Relaxed point defects in BaSc2S4 (Pnma)

Each is one defect in a periodic cell, named by the atoms that it adds and removes. Nearby atoms may have rearranged, and its site needn't be the most stable one. Unless it was free, the lattice is the bulk crystal's, which may come from another functional.

S in place of one Ba atom (Ba11S49Sc24, charge -4), loosely relaxed in r2SCAN:
84
Lattice="0 -11.5239 0 -11.9639 0 0 0 0 -13.9207" pbc="T T T"
S -4.639 -10.57 -13.621
S -4.657 -6.686 -13.593
S -4.654 -2.93 -13.59
S -0.95 -10.565 -12.983
S -0.887 -6.666 -12.81
S -0.897 -2.937 -12.817
Sc -6.948 -10.566 -12.548
Sc -11.246 -8.681 -12.496
Sc -6.946 -6.709 -12.547
Sc -6.952 -2.909 -12.542
Sc -11.248 -0.919 -12.5
Sc -11.175 -4.801 -12.401
S -9.516 -10.565 -11.857
S -9.5 -6.737 -11.835
S -9.502 -2.874 -11.821
Ba -3.069 -8.633 -11.745
Ba -3.07 -0.968 -11.738
Ba -3.11 -4.815 -11.631
S -6.286 -8.647 -10.945
S -6.299 -4.806 -10.914
S -6.288 -0.967 -10.944
S -0.28 -8.634 -10.017
S -0.268 -4.799 -9.959
S -0.28 -0.973 -10.017
Ba -9.083 -8.628 -9.293
Ba -9.074 -4.818 -9.262
Ba -9.083 -0.972 -9.292
S -3.526 -10.566 -9.166
S -3.525 -6.734 -9.103
S -3.527 -2.88 -9.106
Sc -5.216 -8.669 -8.487
Sc -5.217 -0.94 -8.491
Sc -0.933 -10.566 -8.365
Sc -5.194 -4.808 -8.432
Sc -0.928 -6.72 -8.32
Sc -0.932 -2.888 -8.318
S -6.912 -2.9 -8.051
S -6.936 -10.567 -8.042
S -6.912 -6.714 -8.05
S -10.515 -10.565 -7.366
S -10.536 -6.701 -7.293
S -10.535 -2.913 -7.297
S -1.354 -8.657 -6.753
S -1.355 -0.948 -6.751
S -1.452 -4.804 -6.616
S -5.06 -8.658 -6.005
S -5.061 -0.958 -6.009
S -4.943 -4.803 -5.922
Sc -11.002 -8.677 -5.634
Sc -11.088 -4.806 -5.583
Sc -10.998 -0.936 -5.639
Sc -6.662 -6.724 -5.521
Sc -6.664 -2.895 -5.52
Sc -6.655 -10.57 -5.448
S -8.41 -0.994 -4.954
S -8.408 -8.624 -4.946
S -8.421 -4.807 -4.915
Ba -2.823 -7.251 -4.475
Ba -2.829 -2.342 -4.481
S -11.421 -10.574 -4.057
S -11.648 -6.752 -3.967
S -11.651 -2.858 -3.973
S -2.71 -10.492 -3.849
S -5.946 -10.593 -2.958
S -5.684 -6.748 -3.028
S -5.687 -2.874 -3.022
Ba -8.858 -6.753 -2.356
Ba -8.861 -2.857 -2.36
Ba -8.95 -10.568 -2.275
S -2.436 -4.798 -2.121
Sc -1.184 -10.542 -2.026
S -2.512 -8.34 -1.48
S -2.515 -1.233 -1.523
Sc -5.065 -8.697 -1.44
Sc -0.71 -6.674 -1.421
Sc -5.012 -4.814 -1.412
Sc -0.716 -2.924 -1.427
Sc -5.088 -0.942 -1.406
S -11.053 -8.622 -1.09
S -11.053 -0.985 -1.09
S -10.929 -4.798 -1.006
S -7.406 -4.807 -0.358
S -7.414 -8.633 -0.301
S -7.428 -0.987 -0.291

S in place of one Ba atom (Ba11S49Sc24, charge -1, atomic moments summing to 0.7 μB), relaxed in r2SCAN:
84
Lattice="0 -11.5239 0 -11.9639 0 0 0 0 -13.9207" pbc="T T T"
S -4.584 -10.582 -13.658
S -4.579 -6.713 -13.621
S -4.563 -2.944 -13.586
S -0.912 -10.587 -12.92
S -0.914 -6.714 -12.894
S -0.92 -2.908 -12.879
Sc -6.896 -10.582 -12.567
Sc -11.201 -8.667 -12.455
Sc -6.919 -6.724 -12.549
Sc -6.923 -2.904 -12.541
Sc -11.193 -4.806 -12.406
Sc -11.205 -0.961 -12.439
S -9.489 -10.577 -11.863
S -9.493 -6.735 -11.854
S -9.486 -2.889 -11.851
Ba -3.07 -8.67 -11.682
Ba -3.068 -0.964 -11.655
Ba -3.07 -4.825 -11.607
S -6.268 -8.649 -10.958
S -6.269 -4.812 -10.931
S -6.267 -0.983 -10.948
S -0.279 -8.653 -10.006
S -0.268 -4.813 -9.971
S -0.275 -0.967 -9.999
Ba -9.092 -8.642 -9.286
Ba -9.079 -4.811 -9.258
Ba -9.09 -0.981 -9.283
S -3.526 -10.574 -9.123
S -3.515 -6.74 -9.078
S -3.511 -2.893 -9.076
Sc -5.209 -8.653 -8.506
Sc -5.201 -4.814 -8.454
Sc -5.201 -0.979 -8.475
Sc -0.952 -10.566 -8.335
Sc -0.914 -6.758 -8.329
Sc -0.912 -2.868 -8.332
S -6.935 -10.58 -8.122
S -6.916 -6.72 -8.056
S -6.913 -2.903 -8.044
S -10.542 -10.571 -7.294
S -10.541 -6.731 -7.266
S -10.539 -2.888 -7.267
S -1.407 -8.667 -6.697
S -1.399 -0.948 -6.709
S -1.422 -4.81 -6.641
S -5.095 -8.664 -6.007
S -5.047 -0.938 -5.981
S -4.991 -4.81 -5.928
Sc -6.747 -10.584 -5.644
Sc -11.072 -8.679 -5.595
Sc -11.051 -4.804 -5.584
Sc -11.078 -0.94 -5.596
Sc -6.723 -6.741 -5.529
Sc -6.689 -2.869 -5.524
S -8.431 -8.659 -4.915
S -8.422 -4.799 -4.923
S -8.413 -0.955 -4.906
Ba -2.878 -6.911 -4.652
Ba -2.854 -2.68 -4.656
S -11.664 -10.571 -3.962
S -11.663 -6.74 -3.959
S -11.653 -2.875 -3.957
S -3.883 -9.768 -3.383
S -5.705 -10.737 -3.089
S -5.703 -6.702 -3.033
S -5.656 -2.898 -3.019
Ba -8.834 -2.882 -2.355
Ba -8.91 -10.555 -2.339
Ba -8.845 -6.724 -2.348
S -2.427 -4.822 -2.121
S -2.427 -1.045 -1.921
S -2.362 -8.61 -1.719
Sc -0.746 -10.63 -1.58
Sc -0.659 -6.651 -1.5
Sc -0.73 -2.904 -1.494
Sc -5.031 -8.582 -1.406
Sc -5.031 -4.821 -1.416
Sc -4.978 -1.094 -1.319
S -10.993 -8.644 -1.06
S -10.981 -0.987 -1.051
S -10.951 -4.792 -1.027
S -7.364 -0.975 -0.354
S -7.38 -8.653 -0.345
S -7.379 -4.809 -0.337

S in place of one Ba atom (Ba11S49Sc24, charge -3, atomic moments summing to 0.6 μB), loosely relaxed in r2SCAN:
84
Lattice="0 -11.5239 0 -11.9639 0 0 0 0 -13.9207" pbc="T T T"
S -4.658 -10.567 -13.587
S -4.657 -6.681 -13.582
S -4.658 -2.929 -13.581
S -0.967 -10.566 -12.975
S -0.916 -6.68 -12.841
S -0.918 -2.927 -12.841
Sc -6.963 -10.567 -12.531
Sc -11.256 -8.678 -12.491
Sc -6.959 -6.703 -12.536
Sc -6.961 -2.904 -12.536
Sc -11.257 -0.923 -12.493
Sc -11.19 -4.801 -12.413
S -9.537 -10.565 -11.849
S -9.518 -6.739 -11.845
S -9.519 -2.87 -11.842
Ba -3.082 -8.636 -11.724
Ba -3.082 -0.969 -11.723
Ba -3.115 -4.809 -11.629
S -6.298 -8.639 -10.93
S -6.304 -4.802 -10.908
S -6.297 -0.968 -10.929
S -0.287 -8.635 -10.029
S -0.28 -4.802 -9.979
S -0.288 -0.973 -10.029
Ba -9.089 -8.628 -9.289
Ba -9.078 -4.807 -9.275
Ba -9.09 -0.978 -9.291
S -3.536 -10.566 -9.153
S -3.535 -6.728 -9.099
S -3.535 -2.882 -9.1
Sc -5.223 -8.662 -8.471
Sc -5.222 -0.945 -8.47
Sc -0.937 -10.568 -8.374
Sc -5.206 -4.804 -8.417
Sc -0.935 -6.718 -8.341
Sc -0.935 -2.892 -8.339
S -6.938 -10.566 -8.026
S -6.92 -6.712 -8.028
S -6.92 -2.896 -8.028
S -10.523 -10.567 -7.352
S -10.536 -6.692 -7.295
S -10.536 -2.918 -7.296
S -1.353 -8.641 -6.774
S -1.353 -0.967 -6.773
S -1.447 -4.804 -6.617
S -5.045 -8.653 -5.983
S -5.044 -0.956 -5.982
S -4.954 -4.804 -5.902
Sc -11.009 -8.643 -5.652
Sc -11.007 -0.967 -5.653
Sc -11.084 -4.805 -5.576
Sc -6.628 -10.567 -5.462
Sc -6.673 -6.723 -5.5
Sc -6.674 -2.887 -5.499
S -8.407 -8.637 -4.924
S -8.427 -4.804 -4.902
S -8.406 -0.971 -4.925
Ba -2.831 -7.158 -4.523
Ba -2.83 -2.456 -4.525
S -11.488 -10.568 -4.07
S -2.241 -10.565 -4.005
S -11.663 -6.755 -3.968
S -11.662 -2.855 -3.969
S -5.717 -10.568 -2.982
S -5.703 -6.74 -3.009
S -5.705 -2.872 -3.009
Ba -8.881 -10.565 -2.324
Ba -8.882 -6.742 -2.348
Ba -8.882 -2.863 -2.349
S -2.46 -4.804 -2.117
Sc -1.011 -10.57 -1.849
S -2.537 -8.437 -1.578
S -2.538 -1.174 -1.582
Sc -5.1 -8.655 -1.374
Sc -0.752 -6.696 -1.441
Sc -5.047 -4.805 -1.406
Sc -0.752 -2.916 -1.442
Sc -5.099 -0.956 -1.375
S -11.067 -8.658 -1.106
S -11.067 -0.951 -1.106
S -10.973 -4.803 -1.023
S -7.445 -8.634 -0.296
S -7.426 -4.804 -0.345
S -7.445 -0.973 -0.297

S in place of one Ba atom (Ba11S49Sc24, charge +1, atomic moments summing to 0.7 μB), loosely relaxed in r2SCAN:
84
Lattice="0 -11.5239 0 -11.9639 0 0 0 0 -13.9207" pbc="T T T"
S -4.585 -10.573 -13.608
S -4.588 -6.723 -13.635
S -4.581 -2.887 -13.637
S -0.916 -6.715 -12.898
S -0.919 -2.892 -12.86
S -0.935 -10.563 -12.805
Sc -6.905 -10.565 -12.51
Sc -11.177 -8.629 -12.49
Sc -6.896 -6.718 -12.534
Sc -11.173 -4.808 -12.495
Sc -6.906 -2.891 -12.527
Sc -11.202 -0.967 -12.44
S -9.492 -6.718 -11.868
S -9.511 -10.565 -11.847
S -9.506 -2.876 -11.849
Ba -3.113 -8.626 -11.656
Ba -3.115 -4.816 -11.657
Ba -3.114 -0.968 -11.629
S -6.261 -8.64 -10.911
S -6.25 -4.795 -10.91
S -6.265 -0.967 -10.905
S -0.252 -8.574 -10.028
S -0.272 -4.829 -10.013
S -0.327 -0.978 -9.889
Ba -9.042 -8.636 -9.285
Ba -9.038 -4.787 -9.294
Ba -9.058 -0.943 -9.275
S -3.504 -10.55 -9.08
S -3.528 -6.717 -9.059
S -3.494 -2.873 -9.015
Sc -0.949 -3.049 -8.462
Sc -0.914 -10.412 -8.45
Sc -5.216 -8.656 -8.431
Sc -5.214 -4.811 -8.423
Sc -5.222 -0.929 -8.419
Sc -0.968 -6.711 -8.349
S -6.921 -10.564 -7.996
S -6.925 -6.713 -8.019
S -6.914 -2.878 -8.007
S -10.557 -10.549 -7.273
S -10.543 -6.663 -7.307
S -10.612 -2.862 -7.3
S -1.378 -8.602 -6.739
S -1.433 -4.79 -6.641
S -1.432 -0.706 -6.563
S -5.05 -8.648 -5.93
S -5.021 -4.829 -5.895
S -5.014 -0.959 -5.918
Sc -11.014 -8.523 -5.702
Sc -11.05 -4.79 -5.562
Sc -10.869 -1.025 -5.618
Sc -6.737 -6.755 -5.487
Sc -6.692 -2.895 -5.482
Sc -6.62 -10.55 -5.448
S -8.489 -8.681 -4.88
S -8.454 -4.792 -4.905
S -8.44 -0.944 -4.875
S -1.879 -11.22 -4.841
Ba -2.904 -6.931 -4.633
Ba -2.931 -2.81 -4.588
S -0.056 -10.59 -4.052
S -11.681 -6.732 -3.979
S -11.684 -2.819 -3.984
S -5.727 -10.571 -2.992
S -5.722 -6.744 -3.009
S -5.722 -2.885 -3.002
Ba -8.864 -6.739 -2.314
Ba -8.864 -2.883 -2.296
Ba -8.813 -10.57 -2.245
S -2.463 -4.819 -2.101
S -2.479 -8.64 -1.969
S -2.492 -1.031 -1.884
Sc -0.788 -6.743 -1.503
Sc -0.763 -2.899 -1.464
Sc -0.921 -10.57 -1.382
Sc -5.074 -8.673 -1.408
Sc -5.064 -4.819 -1.408
Sc -5.099 -0.941 -1.397
S -11.06 -8.707 -1.124
S -11.019 -4.815 -1.084
S -11.056 -0.932 -1.062
S -7.405 -8.643 -0.279
S -7.399 -4.802 -0.301
S -7.411 -0.971 -0.275

S in place of one Sc atom (Ba12S49Sc23, charge +1), relaxed in r2SCAN:
84
Lattice="0 -11.5239 0 -11.9639 0 0 0 0 -13.9207" pbc="T T T"
S -4.585 -6.719 -13.618
S -4.585 -2.889 -13.615
S -4.701 -10.566 -13.452
S -0.995 -10.564 -12.888
S -0.924 -6.716 -12.866
S -0.925 -2.888 -12.867
Sc -6.967 -6.7 -12.642
Sc -6.967 -2.911 -12.64
Sc -11.189 -8.678 -12.418
Sc -11.192 -4.799 -12.422
Sc -11.188 -0.921 -12.419
S -6.526 -10.576 -12.305
S -9.609 -10.564 -11.784
S -9.495 -6.732 -11.82
S -9.495 -2.872 -11.821
Ba -3.031 -8.604 -11.602
Ba -3.086 -4.804 -11.644
Ba -3.028 -1.003 -11.599
S -6.262 -8.847 -11.019
S -6.279 -4.8 -10.956
S -6.265 -0.762 -11.021
S -0.303 -8.638 -9.953
S -0.286 -4.801 -9.965
S -0.302 -0.964 -9.953
Ba -9.117 -8.669 -9.253
Ba -9.078 -4.801 -9.255
Ba -9.12 -0.935 -9.251
S -3.539 -6.738 -9.058
S -3.538 -2.867 -9.059
S -3.504 -10.564 -9.046
Sc -5.225 -4.8 -8.515
Sc -0.908 -10.563 -8.328
Sc -5.151 -8.687 -8.343
Sc -0.917 -6.722 -8.349
Sc -0.917 -2.882 -8.348
Sc -5.148 -0.915 -8.337
S -6.889 -6.786 -8.099
S -6.889 -2.813 -8.097
S -6.895 -10.565 -7.982
S -10.558 -6.723 -7.256
S -10.558 -2.881 -7.256
S -10.556 -10.563 -7.241
S -1.426 -4.801 -6.665
S -1.423 -8.643 -6.647
S -1.422 -0.96 -6.647
S -5.062 -4.802 -5.982
S -5.031 -8.645 -5.873
S -5.029 -0.959 -5.87
Sc -11.055 -8.641 -5.559
Sc -11.064 -4.801 -5.575
Sc -11.055 -0.961 -5.558
Sc -6.757 -6.717 -5.526
Sc -6.758 -2.888 -5.526
Sc -6.759 -10.563 -5.429
S -8.442 -4.801 -4.951
S -8.439 -8.644 -4.889
S -8.438 -0.958 -4.89
Ba -2.882 -6.711 -4.656
Ba -2.88 -2.892 -4.655
Ba -2.868 -10.563 -4.616
S -11.671 -10.563 -3.933
S -11.699 -6.723 -3.945
S -11.698 -2.88 -3.944
S -5.698 -6.685 -3.057
S -5.7 -2.919 -3.053
S -5.691 -10.566 -2.982
Ba -8.895 -6.716 -2.348
Ba -8.89 -2.883 -2.346
Ba -8.851 -10.564 -2.212
S -2.459 -4.802 -2.07
S -2.503 -8.661 -2.014
S -2.502 -0.945 -2.013
Sc -0.753 -10.567 -1.484
Sc -0.759 -6.735 -1.467
Sc -0.756 -2.878 -1.468
Sc -5.128 -8.55 -1.44
Sc -5.025 -4.802 -1.401
Sc -5.122 -1.052 -1.434
S -11.029 -8.643 -1.033
S -11.025 -4.803 -1.035
S -11.028 -0.963 -1.033
S -7.407 -4.802 -0.356
S -7.381 -8.577 -0.342
S -7.377 -1.019 -0.334

S in place of one Sc atom (Ba12S49Sc23, charge -1), loosely relaxed in r2SCAN:
84
Lattice="0 -11.5239 0 -11.9639 0 0 0 0 -13.9207" pbc="T T T"
S -4.566 -6.687 -13.662
S -4.584 -10.402 -13.601
S -4.568 -2.874 -13.638
S -1.015 -10.561 -12.906
S -0.965 -6.707 -12.885
S -0.993 -2.872 -12.875
Sc -6.976 -6.667 -12.704
Sc -6.939 -2.879 -12.582
Sc -11.215 -8.692 -12.432
Sc -11.238 -4.783 -12.438
Sc -11.242 -0.909 -12.416
S -5.877 -10.38 -11.895
S -9.534 -6.717 -11.862
S -9.546 -2.89 -11.858
S -9.663 -10.567 -11.808
Ba -3.035 -8.602 -11.582
Ba -3.129 -4.792 -11.627
Ba -3.17 -0.941 -11.6
S -6.136 -8.468 -10.96
S -6.291 -4.893 -10.941
S -6.229 -1.379 -10.744
S -0.314 -8.633 -9.954
S -0.306 -4.809 -9.971
S -0.347 -0.979 -9.963
Ba -9.1 -8.675 -9.321
Ba -9.085 -4.818 -9.293
Ba -9.072 -0.974 -9.326
S -3.515 -10.583 -8.997
S -3.501 -6.723 -8.994
S -3.5 -2.933 -8.991
Sc -5.252 -4.825 -8.483
Sc -5.236 -1.034 -8.45
Sc -5.161 -8.673 -8.385
Sc -0.921 -10.578 -8.345
Sc -0.914 -6.725 -8.341
Sc -0.927 -2.89 -8.348
S -6.918 -6.786 -8.051
S -6.907 -10.566 -8.041
S -6.962 -2.937 -7.95
S -10.544 -10.574 -7.273
S -10.541 -6.737 -7.267
S -10.551 -2.883 -7.273
S -1.402 -8.655 -6.646
S -1.4 -4.808 -6.647
S -1.404 -0.964 -6.644
S -5.042 -4.822 -5.952
S -5.04 -8.655 -5.891
S -5.055 -0.973 -5.907
Sc -11.033 -8.661 -5.565
Sc -11.044 -4.8 -5.579
Sc -11.034 -0.962 -5.569
Sc -6.761 -10.584 -5.465
Sc -6.75 -6.725 -5.502
Sc -6.742 -2.896 -5.462
S -8.439 -8.652 -4.886
S -8.451 -4.812 -4.919
S -8.443 -0.959 -4.872
Ba -2.882 -6.722 -4.677
Ba -2.893 -2.887 -4.676
Ba -2.89 -10.575 -4.65
S -11.695 -6.727 -3.964
S -11.696 -2.879 -3.957
S -11.666 -10.572 -3.946
S -5.695 -6.645 -3.083
S -5.707 -10.558 -3.022
S -5.684 -2.891 -3.038
Ba -8.904 -6.7 -2.353
Ba -8.893 -2.873 -2.321
Ba -8.825 -10.55 -2.16
S -2.497 -8.642 -2.084
S -2.461 -4.793 -2.114
S -2.509 -0.937 -2.054
Sc -0.776 -10.558 -1.502
Sc -5.174 -8.524 -1.458
Sc -0.781 -6.73 -1.487
Sc -0.785 -2.862 -1.473
Sc -5.038 -4.778 -1.4
Sc -5.18 -1.007 -1.402
S -11.052 -8.635 -1.048
S -11.055 -4.792 -1.047
S -11.056 -0.956 -1.038
S -7.409 -8.514 -0.407
S -7.409 -4.776 -0.381
S -7.392 -1.036 -0.342

S in place of one Sc atom (Ba12S49Sc23, charge -3), loosely relaxed in r2SCAN:
84
Lattice="0 -11.5239 0 -11.9639 0 0 0 0 -13.9207" pbc="T T T"
S -4.564 -6.699 -13.598
S -4.564 -2.865 -13.59
S -4.555 -10.547 -13.516
S -0.953 -10.548 -12.886
S -0.941 -6.723 -12.873
S -0.944 -2.85 -12.855
Sc -6.913 -10.534 -12.527
Sc -6.898 -6.713 -12.545
Sc -6.898 -2.852 -12.538
Sc -11.216 -8.638 -12.434
Sc -11.223 -4.785 -12.4
Sc -11.217 -0.924 -12.423
S -9.522 -6.702 -11.855
S -9.521 -10.545 -11.812
S -9.52 -2.861 -11.836
Ba -3.113 -8.615 -11.591
Ba -3.11 -4.796 -11.627
Ba -3.123 -0.949 -11.56
S -6.272 -8.57 -10.971
S -6.292 -4.783 -10.925
S -6.294 -0.968 -10.937
S -0.305 -8.638 -9.971
S -0.305 -4.795 -9.976
S -0.3 -0.939 -9.966
Ba -9.089 -4.787 -9.252
Ba -9.103 -8.587 -9.249
Ba -9.098 -0.935 -9.218
S -3.53 -10.527 -9.058
S -3.53 -6.69 -9.077
S -3.541 -2.888 -9.114
Sc -5.271 -8.64 -8.403
Sc -5.222 -4.772 -8.436
Sc -5.41 -0.825 -8.4
Sc -0.948 -10.552 -8.317
S -6.976 -10.437 -8.285
Sc -0.968 -6.72 -8.346
Sc -0.989 -2.869 -8.349
S -6.95 -6.68 -8.017
S -6.944 -2.903 -8.026
S -10.595 -6.688 -7.28
S -10.608 -2.895 -7.285
S -10.578 -10.549 -7.249
S -1.408 -8.617 -6.656
S -1.425 -4.8 -6.662
S -1.419 -0.975 -6.656
S -4.387 -1.123 -6.189
S -5.004 -8.55 -5.95
S -5.051 -4.802 -5.913
S -6.31 -0.525 -5.677
Sc -11.021 -4.791 -5.566
Sc -10.991 -8.603 -5.549
Sc -6.734 -6.805 -5.478
Sc -6.769 -2.878 -5.454
Sc -11.065 -0.98 -5.538
S -8.566 -8.475 -4.865
S -8.466 -4.806 -4.869
Ba -2.953 -10.49 -4.658
Ba -2.914 -6.721 -4.662
S -8.769 -1.2 -4.738
Ba -2.811 -3 -4.531
S -11.715 -10.535 -3.95
S -11.726 -6.682 -3.93
S -11.727 -2.935 -3.899
S -5.676 -6.711 -2.978
S -5.65 -2.851 -2.992
S -5.534 -10.534 -2.867
Ba -8.702 -10.546 -2.578
Ba -8.862 -6.699 -2.315
Ba -8.875 -2.914 -2.26
S -2.416 -0.948 -2.052
S -2.429 -8.628 -2.032
S -2.448 -4.81 -1.965
Sc -0.703 -10.553 -1.509
Sc -0.734 -6.74 -1.487
Sc -0.724 -2.852 -1.454
Sc -5.06 -4.786 -1.38
Sc -5.029 -0.898 -1.36
Sc -5.038 -8.659 -1.35
S -10.969 -8.652 -1.039
S -11.022 -4.8 -1
S -10.972 -0.929 -1.03
S -7.401 -8.642 -0.319
S -7.381 -4.783 -0.298
S -7.392 -0.926 -0.317

S in place of one Sc atom (Ba12S49Sc23, charge -2, atomic moments summing to 0.7 μB), loosely relaxed in r2SCAN:
84
Lattice="0 -11.5239 0 -11.9639 0 0 0 0 -13.9207" pbc="T T T"
S -4.564 -6.71 -13.6
S -4.567 -2.876 -13.615
S -4.555 -10.549 -13.538
S -0.923 -10.546 -12.877
S -0.928 -6.728 -12.861
S -0.922 -2.866 -12.858
Sc -6.891 -2.884 -12.551
Sc -6.91 -10.535 -12.544
Sc -6.889 -6.741 -12.523
Sc -11.185 -8.635 -12.421
Sc -11.205 -4.799 -12.401
Sc -11.188 -0.936 -12.427
S -9.497 -10.555 -11.794
S -9.497 -6.715 -11.808
S -9.5 -2.873 -11.835
Ba -3.098 -8.631 -11.607
Ba -3.104 -4.792 -11.64
Ba -3.075 -0.955 -11.646
S -6.272 -0.976 -10.968
S -6.277 -8.629 -10.904
S -6.282 -4.8 -10.915
S -0.273 -8.633 -9.964
S -0.29 -4.786 -9.972
S -0.281 -0.946 -9.965
Ba -9.075 -8.638 -9.197
Ba -9.075 -4.78 -9.236
Ba -9.088 -0.96 -9.227
S -3.486 -10.549 -9.088
S -3.512 -6.69 -9.075
S -3.522 -2.877 -9.112
Sc -5.246 -0.926 -8.591
Sc -5.192 -8.617 -8.369
Sc -5.219 -4.79 -8.434
Sc -0.92 -10.546 -8.327
Sc -0.935 -6.712 -8.343
Sc -0.953 -2.866 -8.345
S -6.861 -10.555 -8.176
S -6.928 -6.7 -8.015
S -6.909 -2.872 -8.039
S -10.577 -6.684 -7.274
S -10.598 -2.871 -7.266
S -10.558 -10.58 -7.229
S -1.402 -8.615 -6.665
S -1.43 -4.785 -6.664
S -1.474 -0.96 -6.653
S -4.654 -0.972 -6.122
S -4.993 -8.547 -5.936
S -5.076 -4.764 -5.914
S -6.603 -0.341 -5.738
Sc -11.038 -4.786 -5.559
Sc -10.992 -8.601 -5.544
Sc -6.741 -6.79 -5.469
Sc -6.825 -2.825 -5.472
Sc -11.123 -0.976 -5.52
S -8.559 -8.479 -4.879
S -8.462 -4.785 -4.896
Ba -2.912 -6.692 -4.668
S -8.82 -1.225 -4.651
Ba -2.921 -10.463 -4.631
Ba -2.877 -2.93 -4.581
S -11.715 -10.526 -3.944
S -11.727 -6.684 -3.933
S -11.769 -2.936 -3.906
S -5.681 -6.713 -2.985
S -5.692 -2.835 -3.021
S -5.547 -10.543 -2.9
Ba -8.719 -10.538 -2.544
Ba -8.865 -6.706 -2.324
Ba -8.892 -2.933 -2.207
S -2.434 -8.623 -2.032
S -2.465 -4.804 -2.006
S -2.428 -0.945 -2.049
Sc -0.703 -10.55 -1.496
Sc -0.744 -6.742 -1.482
Sc -0.747 -2.859 -1.467
Sc -5.04 -8.668 -1.363
Sc -5.064 -4.792 -1.392
Sc -5.043 -0.899 -1.378
S -10.97 -8.647 -1.035
S -11.034 -4.814 -1.003
S -10.982 -0.933 -1.036
S -7.398 -8.644 -0.311
S -7.378 -4.818 -0.283
S -7.394 -0.935 -0.309

Ba in place of one S atom (Ba13S47Sc24, charge +2), relaxed in r2SCAN:
84
Lattice="0 -11.5239 0 -11.9639 0 0 0 0 -13.9207" pbc="T T T"
S -4.533 -10.564 -13.649
S -4.53 -6.712 -13.643
S -4.529 -2.891 -13.643
S -0.945 -10.563 -12.898
S -0.94 -6.738 -12.795
S -0.939 -2.861 -12.798
Sc -6.851 -10.563 -12.589
Sc -6.846 -6.698 -12.565
Sc -6.846 -2.903 -12.565
Sc -11.198 -8.656 -12.496
Sc -11.192 -0.944 -12.497
Sc -11.2 -4.799 -12.413
S -9.481 -6.695 -11.961
S -9.482 -2.907 -11.955
S -9.481 -10.561 -11.932
Ba -3.102 -8.629 -11.649
Ba -3.094 -4.802 -11.577
Ba -3.101 -0.975 -11.648
S -6.22 -8.636 -10.942
S -6.252 -4.8 -10.903
S -6.221 -0.965 -10.94
S -0.191 -8.742 -9.902
S -0.249 -4.804 -9.946
S -0.196 -0.864 -9.905
Ba -8.972 -8.489 -9.589
Ba -8.976 -1.116 -9.583
Ba -9.089 -4.804 -9.244
S -3.688 -10.567 -9.108
S -3.494 -6.759 -8.982
S -3.492 -2.848 -8.983
Sc -1.321 -10.565 -8.526
Sc -5.298 -8.572 -8.456
Sc -5.21 -4.802 -8.451
Sc -5.298 -1.037 -8.459
Sc -0.865 -6.721 -8.339
Sc -0.864 -2.882 -8.34
S -7.125 -10.564 -7.971
S -6.946 -6.704 -8
S -6.947 -2.903 -8
S -10.486 -6.802 -7.24
S -10.484 -2.806 -7.241
Ba -10.02 -10.552 -6.903
S -1.18 -8.765 -6.654
S -1.375 -4.801 -6.673
S -1.175 -0.836 -6.655
S -5.035 -8.656 -5.944
S -5.044 -4.802 -5.925
S -5.036 -0.946 -5.946
Sc -10.981 -4.8 -5.64
Sc -6.744 -6.693 -5.461
Sc -6.744 -2.914 -5.461
Sc -6.64 -10.564 -5.4
Sc -11.123 -8.219 -5.191
Sc -11.114 -1.381 -5.197
S -8.518 -8.656 -4.888
S -8.513 -0.947 -4.89
S -8.434 -4.801 -4.842
Ba -2.857 -10.566 -4.658
Ba -2.899 -6.723 -4.702
Ba -2.901 -2.879 -4.701
S -11.544 -10.564 -4.083
S -11.754 -6.455 -3.801
S -11.757 -3.142 -3.806
S -5.682 -10.564 -3.017
S -5.696 -6.734 -3.037
S -5.697 -2.873 -3.037
Ba -8.846 -10.564 -2.245
Ba -8.853 -6.701 -2.226
Ba -8.856 -2.901 -2.23
S -2.438 -8.647 -2.124
S -2.496 -4.805 -2.087
S -2.441 -0.959 -2.122
Sc -0.766 -10.563 -1.489
Sc -5.031 -8.629 -1.404
Sc -0.835 -6.701 -1.387
Sc -5.043 -4.803 -1.417
Sc -0.839 -2.908 -1.388
Sc -5.033 -0.976 -1.405
S -11.046 -8.633 -1.091
S -11.051 -0.974 -1.091
S -11.059 -4.802 -0.987
S -7.35 -8.635 -0.313
S -7.355 -4.8 -0.307
S -7.351 -0.969 -0.312
